Relaxed surfaces of Cr3Ru2Ge2 (P4/mmm)

Miller indices refer to the conventional cell with roughly a = 2.9 Å, c = 11.4 Å. A slab's termination, or an adsorbate's site, needn't be the most stable one. Unless it was free, the lattice is the bulk crystal's, which may come from another functional.

A (001) slab (3 Cr, 2 Ge and 2 Ru atoms, net moment 3.1 μB), relaxed in r2SCAN:
7
Lattice="2.9619 0 0 0 2.9619 0 0 0 23.4332" pbc="T T F"
Ge 1.481 1.481 7.222
Ru 0 0 8.749
Cr 1.481 1.481 10.287
Cr 0 0 11.717
Cr 1.481 1.481 13.146
Ru 0 0 14.684
Ge 1.481 1.481 16.211
